Relaxed surfaces of AgMo6S8 (R-3)

Miller indices refer to the conventional cell with roughly a = 9.4 Å, c = 10.9 Å. A slab's termination, or an adsorbate's site, needn't be the most stable one. Unless it was free, the lattice is the bulk crystal's, which may come from another functional.

A (10-11) slab (4 Ag, 24 Mo and 32 S atoms), relaxed in r2SCAN:
60
Lattice="6.5026 0 0 0.4933 12.9959 0 0 0 27.5658" pbc="T T F"
S 4.823 3.871 8.034
S 5.096 10.293 7.991
S 2.004 11.39 8.484
Mo 2.747 2.98 8.708
S 1.491 4.971 8.705
Mo 3.046 9.272 8.739
Ag 6.559 12.781 8.759
S 3.853 0.839 8.913
S 4.236 7.225 9.023
S 0.826 1.843 9.665
S 1.081 8.236 9.68
Mo 3.648 4.99 9.941
Mo 3.995 11.466 9.863
Mo 5.047 2.715 10.154
Mo 5.26 9.148 10.164
Mo 1.807 10.356 10.777
Mo 1.423 3.93 10.877
Mo 2.846 1.6 11.065
Mo 3.073 8.02 11.095
S 5.657 4.802 11.293
S 5.981 11.281 11.276
S 2.815 12.294 11.923
S 2.485 5.766 12.045
S 4.948 1.646 12.308
Mo 4.051 10.245 12.343
Mo 3.769 3.75 12.383
S 5.145 8.118 12.375
S 1.641 2.659 12.931
S 1.922 9.169 12.912
Ag 6.237 0.134 13.662
Ag 6.522 6.876 13.904
S 4.615 4.351 14.635
S 4.827 10.837 14.654
Mo 2.487 3.261 15.183
Mo 2.698 9.761 15.222
S 1.604 11.889 15.191
S 1.308 5.364 15.258
S 3.771 1.244 15.521
S 3.934 7.713 15.643
S 0.599 2.209 16.272
S 0.769 8.725 16.29
Mo 3.41 5.41 16.501
Mo 3.676 11.987 16.471
Mo 4.833 3.08 16.688
Mo 4.942 9.651 16.789
Mo 1.209 4.295 17.411
Mo 1.489 10.858 17.402
Mo 2.608 2.021 17.625
Mo 2.754 8.541 17.702
S 5.43 5.167 17.9
S 5.668 11.771 17.886
S 2.513 12.781 18.542
S 2.403 6.172 18.653
Ag 6.693 7.225 18.807
Mo 3.703 10.734 18.827
S 4.765 2.04 18.86
Mo 3.509 4.03 18.858
S 4.745 8.617 19.082
S 1.433 3.139 19.532
S 1.654 9.713 19.575

A (11-20) slab (3 Ag, 18 Mo and 24 S atoms), relaxed in r2SCAN:
45
Lattice="6.5026 0 0 -0.4933 9.0065 0 0 0 29.5579" pbc="T T F"
S 2.451 3.819 7.218
S 5.516 4.066 8.393
Mo 3.544 5.484 8.552
S 1.516 6.756 8.815
Mo 3.498 2.938 9.184
Mo 1.348 4.368 9.378
S 1.469 1.965 10.008
S 4.633 7.063 10.014
Ag 0.013 8.688 10.08
Mo 4.754 4.687 10.723
Mo 2.555 6.206 10.957
S 4.619 2.277 11.23
Mo 2.469 3.466 11.623
S 0.571 5.017 11.688
S 2.038 8.384 12.007
S 3.669 5.139 12.888
Mo 3.797 1.027 13.229
S 5.171 8.477 13.18
S 1.623 2.174 13.57
Mo 3.171 7.312 13.926
Mo 0.909 8.821 14.101
S 4.945 2.495 14.764
Ag -0.247 4.503 14.779
S 1.064 6.512 14.794
Mo 5.1 0.185 15.457
Mo 2.838 1.694 15.632
S 4.386 6.833 15.988
Mo 2.212 7.979 16.329
S 0.838 0.529 16.378
S 2.34 3.868 16.67
S 3.971 0.623 17.551
S 5.438 3.989 17.87
Mo 3.54 5.54 17.935
S 1.39 6.73 18.328
Mo 3.455 2.8 18.601
Mo 1.256 4.32 18.835
Ag 5.996 0.318 19.478
S 1.377 1.944 19.544
S 4.54 7.042 19.55
Mo 4.661 4.639 20.18
Mo 2.511 6.068 20.374
S 4.494 2.251 20.743
Mo 2.465 3.522 21.006
S 0.493 4.941 21.165
S 3.559 5.187 22.34

A (10-11) slab (2 Ag, 12 Mo and 16 S atoms), relaxed in r2SCAN with the first 12 atoms held:
30
Lattice="6.5026 0 0 -0.2467 6.498 0 0 0 26.7172" pbc="T T F"
Mo 2.453 1.289 10.875
Mo 4.815 2.758 11.143
S 1.394 5.491 11.279
S 0.575 2.319 12.026
S 4.673 4.854 12.339
Mo 2.573 3.657 12.354
S 3.714 1.536 12.934
Ag 6.009 6.242 13.783
S 2.049 4.45 14.631
S 1.089 1.132 15.227
Mo 3.19 2.329 15.212
S 5.188 3.667 15.54
S 2.417 4.647 8.033
S 1.432 1.447 8.62
Ag -0.192 6.016 8.559
Mo 3.472 2.62 8.799
S 5.505 3.803 8.968
S 4.607 0.734 9.765
Mo 1.311 3.481 9.925
Mo 3.569 4.892 10.179
S 4.428 0.469 16.283
Mo 0.934 3.234 16.404
Mo 3.318 4.691 16.689
Mo 2.274 1.01 17.334
Mo 4.649 2.471 17.645
S 1.191 5.219 17.808
S 0.391 2.037 18.479
Mo 2.439 3.311 18.679
S 4.498 4.566 18.814
S 3.527 1.255 19.395

A (01-12) slab (3 Ag, 18 Mo and 24 S atoms), relaxed in r2SCAN:
45
Lattice="6.5026 0 0 0 9.3689 0 0 0 28.5881" pbc="T T F"
S 1.47 9.198 7.191
S 4.609 8.086 7.49
Mo 3.455 0.757 8.092
Mo 2.578 7.81 8.784
S 5.543 1.526 9.033
S 2.496 2.792 9.002
Mo 1.364 0.598 9.552
Mo 4.807 8.671 9.886
S 0.622 7.66 10.208
Ag 6.429 3.396 10.266
S 3.784 6.507 10.41
Mo 3.617 1.513 10.722
Mo 2.609 8.446 11.409
S 1.089 4.797 11.812
S 1.507 1.181 11.948
S 4.411 3.498 12.097
S 4.689 9.353 12.254
Mo 3.216 5.547 12.622
Mo 2.264 3.195 13.288
S 2.005 7.474 13.657
S 5.165 6.298 13.814
Mo 0.885 5.377 14.115
Ag 6.009 0 14.294
Mo 4.631 3.992 14.473
S 0.351 3.071 14.774
S 3.511 1.895 14.932
Mo 3.252 6.174 15.3
Mo 2.3 3.822 15.966
S 0.827 0.016 16.334
S 1.105 5.871 16.491
S 4.009 8.187 16.64
S 4.427 4.572 16.776
Mo 2.907 0.923 17.179
Mo 1.899 7.855 17.866
S 1.732 2.862 18.178
Ag 5.59 5.972 18.322
S 4.894 1.709 18.38
Mo 0.709 0.698 18.702
Mo 4.152 8.771 19.036
S 3.02 6.577 19.586
S 6.476 7.843 19.556
Mo 2.938 1.559 19.804
Mo 2.061 8.612 20.496
S 0.907 1.283 21.098
S 4.046 0.171 21.397

A (3-1-21) slab (4 Ag, 24 Mo and 32 S atoms), relaxed in r2SCAN with the first 27 atoms held:
60
Lattice="6.5026 0 0 0.74 14.2989 0 0 0 28.3185" pbc="T T F"
Mo 4.05 6.865 11.539
S 1.887 5.657 11.575
S 1.336 1.177 11.865
Mo 5.555 12.714 12.1
S 2.789 8.838 12.177
Mo 3.313 11.239 12.41
Mo 3.436 0.689 12.958
S 3.961 3.09 13.191
Mo 1.935 13.513 13.268
S 5.413 10.751 13.503
Mo 2.7 5.063 13.829
S 4.862 6.271 13.793
S 6.174 14.13 14.036
Ag 6.749 8.859 14.159
S 0.821 3.587 14.283
S 2.134 11.447 14.526
Mo 4.296 12.654 14.49
S 1.583 6.967 14.815
S 2.295 0.329 15.127
Mo 5.061 4.205 15.051
Mo 2.82 2.729 15.36
Mo 3.683 6.479 15.909
S 4.207 8.879 16.142
Mo 1.441 5.003 16.218
S 4.92 2.241 16.454
S 5.109 12.06 16.743
Mo 2.946 10.853 16.779
S 4.115 5.562 7.295
S 5.044 8.911 7.736
Mo 3.049 7.597 7.899
S 1.035 6.277 8.275
S 1.987 9.618 8.633
Mo 5.207 6.873 9.113
Mo 3.046 5.49 9.454
Ag 6.566 10.76 9.537
Mo 3.971 9.111 9.933
Mo 1.791 7.678 10.225
S 4.353 11.618 10.172
S 5.086 4.896 10.571
S 4.591 0.47 10.769
Mo 3.253 13.574 10.997
S 5.964 8.287 11.068
Ag 5.947 2.717 11.331
S 1.328 12.144 11.299
Ag 0.349 0.735 17.005
S 5.687 5.599 17.012
S 1.031 9.359 17.215
Mo 3.768 4.157 17.313
S 1.679 2.957 17.554
S 1.813 12.821 17.804
Mo 5.286 9.995 18.021
S 2.552 6.085 18.081
Mo 3.019 8.471 18.301
Mo 3.887 12.177 18.829
Mo 1.634 10.805 19.165
S 5.107 8.032 19.397
S 5.871 11.391 19.974
Mo 3.882 9.997 20.216
S 1.788 8.739 20.356
S 2.717 12.041 20.926

A (11-23) slab (4 Ag, 24 Mo and 32 S atoms), relaxed in r2SCAN with the first 25 atoms held:
60
Lattice="6.5026 0 0 0.2467 14.7573 0 0 0 28.0343" pbc="T T F"
S 4.427 0.949 12.11
S 1.147 2.185 12.167
S 3.467 7.772 12.332
S 0.328 8.943 12.589
Mo 4.568 9.928 12.556
Mo 0.948 11.341 12.619
S 5.188 12.326 12.586
S 2.049 13.498 12.843
S 4.122 4.327 13.008
S 0.843 5.563 13.065
Mo 2.326 9.29 13.922
Ag 5.763 0.338 14.017
Mo 1.96 3.631 13.995
Mo 3.31 11.803 14.039
Mo 2.943 6.144 14.112
S 4.427 9.872 14.969
S 1.147 11.107 15.026
S 3.221 1.936 15.191
S 0.082 3.108 15.448
Mo 4.321 4.093 15.415
S 4.941 6.491 15.445
Mo 0.701 5.506 15.478
S 1.802 7.662 15.702
S 4.122 13.249 15.867
S 0.843 14.485 15.924
S 4.271 1.214 7.167
S 1.108 2.457 7.261
Mo 2.23 0.622 8.266
Mo 3.147 2.978 8.422
S 3.529 13.564 9.387
S 5.205 3.419 9.541
S 0.298 0.021 9.621
Mo 4.469 1.029 9.633
Ag 5.714 12.547 9.558
Mo 1.023 2.42 9.725
S 2.139 4.627 9.903
S 4.342 10.037 10.127
S 1.158 11.278 10.143
Mo 2.315 0.373 11.023
Mo 3.292 2.885 11.144
Ag 5.969 4.971 11.216
Mo 2.257 9.496 11.258
Mo 3.193 11.916 11.267
Mo 2.062 3.456 16.812
Mo 2.996 5.856 16.776
Ag 5.735 10.568 16.828
Mo 1.971 12.564 16.893
Mo 2.713 0.345 16.989
S 4.182 4.017 17.818
S 0.905 5.284 17.88
S 3.09 10.828 18.152
Mo 4.243 13.078 18.322
S 4.715 0.713 18.384
Mo 0.769 14.411 18.389
S 6.555 12.038 18.535
S 1.58 1.847 18.575
Mo 2.143 12.478 19.65
Mo 2.772 0.117 19.715
S 4.132 13.065 20.799
S 0.98 14.231 20.853
